Relaxed point defects in SnPRb (P63mc)

Each is one defect in a periodic cell, named by the atoms that it adds and removes. Nearby atoms may have rearranged, and its site needn't be the most stable one. Unless it was free, the lattice is the bulk crystal's, which may come from another functional.

One Rb vacancy (P38Rb37Sn38, charge -1), relaxed in r2SCAN:
113
Lattice="-4.0507 -7.0161 13.3224 -10.1269 -3.508 -13.3224 2.0254 -17.5402 0" pbc="T T T"
P -8.106 -18.71 -12.101
Rb -6.075 -19.877 -9.685
Rb -8.108 -16.369 -9.681
Rb -10.131 -12.869 -9.679
Rb -8.096 -9.365 -9.673
Rb -10.129 -5.857 -9.687
Sn -8.097 -21.051 -6.731
Sn -10.124 -17.537 -6.728
Sn -6.067 -17.532 -6.73
Sn -8.097 -14.049 -6.687
Sn -4.039 -14.026 -6.663
Sn -10.121 -10.545 -6.65
Sn -12.144 -7.017 -6.666
Sn -8.094 -7.021 -6.663
Sn -6.091 -3.495 -6.688
Sn -6.066 -10.543 -6.64
P -10.082 -19.856 -5.491
P -6.104 -19.855 -5.497
P -8.096 -16.406 -5.495
P -8.093 -23.38 -5.448
P -4.048 -16.371 -5.447
P -10.118 -12.89 -5.416
P -6.073 -12.892 -5.412
P -12.144 -9.359 -5.42
P -8.096 -9.363 -5.417
P -4.043 -9.352 -5.404
P -6.094 -5.825 -5.413
P -4.071 -2.326 -5.418
Rb -10.034 -22.047 -3.031
Rb -6.169 -22.038 -3.032
Rb -11.955 -18.708 -3.029
Rb -4.236 -18.71 -3.035
Rb -10.023 -15.362 -3.031
Rb -6.172 -15.364 -3.032
Rb -2.048 -15.21 -3.021
Rb -12.135 -11.714 -3.014
Rb -8.1 -11.718 -3.012
Rb -4.064 -11.714 -3.014
Rb -10.122 -8.153 -3.023
Rb -6.09 -8.152 -3.014
Rb -1.992 -8.18 -3.013
Rb -4.071 -4.659 -3.01
Sn -10.13 -24.532 -0.011
Sn -12.157 -21.052 0.003
Sn -4.05 -21.051 0.003
Sn -8.104 -21.008 0.003
Sn -10.091 -17.56 0.007
Sn -6.114 -17.562 0.005
Sn -2.051 -17.558 -0.012
Sn -12.128 -14.048 -0.005
Sn -8.103 -14.035 0.008
Sn -4.079 -14.049 -0.008
Sn -0.012 -14.038 -0.014
Sn -10.127 -10.518 -0.01
Sn -6.082 -10.52 -0.01
Sn -2.034 -10.531 -0.01
Sn -8.104 -6.988 -0.008
Sn -4.047 -7.019 -0.008
Sn 0.021 -7.032 -0.009
Sn -2.017 -3.521 -0.011
P -10.137 -22.212 1.249
P -0.005 -18.716 1.221
P -2.039 -15.211 1.224
P -12.154 -11.697 1.225
P -8.105 -11.686 1.237
P -4.064 -11.699 1.23
P -0.015 -11.703 1.234
P -10.131 -8.177 1.223
P -6.081 -8.181 1.231
P -2.025 -8.191 1.231
P -4.044 -4.685 1.237
P 0.008 -4.689 1.23
P -6.072 -22.209 1.254
P -12.152 -18.72 1.252
P -8.103 -18.711 1.299
P -4.058 -18.722 1.253
P -10.121 -15.203 1.261
P -6.089 -15.203 1.258
Rb -8.1 -23.373 3.632
Rb -2.023 -19.876 3.644
Rb -4.056 -16.375 3.642
Rb -0.007 -16.374 3.635
Rb -10.131 -12.858 3.647
Rb -2.041 -12.866 3.638
Rb -4.059 -9.356 3.643
Rb -8.114 -9.346 3.642
Rb -2.023 -5.85 3.646
Rb -6.078 -5.841 3.648
Rb -10.133 -19.885 3.653
Rb -6.075 -19.873 3.664
Rb -8.105 -16.37 3.667
Rb -6.089 -12.862 3.655
Sn -1.999 -17.526 6.636
Sn -6.068 -24.55 6.655
Sn -4.025 -21.036 6.673
Sn -6.051 -17.521 6.683
Sn -8.116 -14.022 6.68
Sn -4.05 -14.027 6.657
Sn -6.091 -10.513 6.671
Sn -2.026 -10.521 6.657
Sn -4.048 -7.014 6.666
P -4.04 -23.38 7.907
P -6.058 -19.871 7.906
P -1.994 -19.859 7.907
P -4.011 -16.354 7.911
P -6.077 -12.855 7.905
P -2.014 -12.863 7.874
P -4.052 -9.352 7.904
Rb -2.005 -22.189 10.309
Rb -4.022 -18.69 10.313
Rb -4.02 -11.704 10.299
Rb -6.102 -8.182 10.31
Sn -4.052 -7.019 13.305
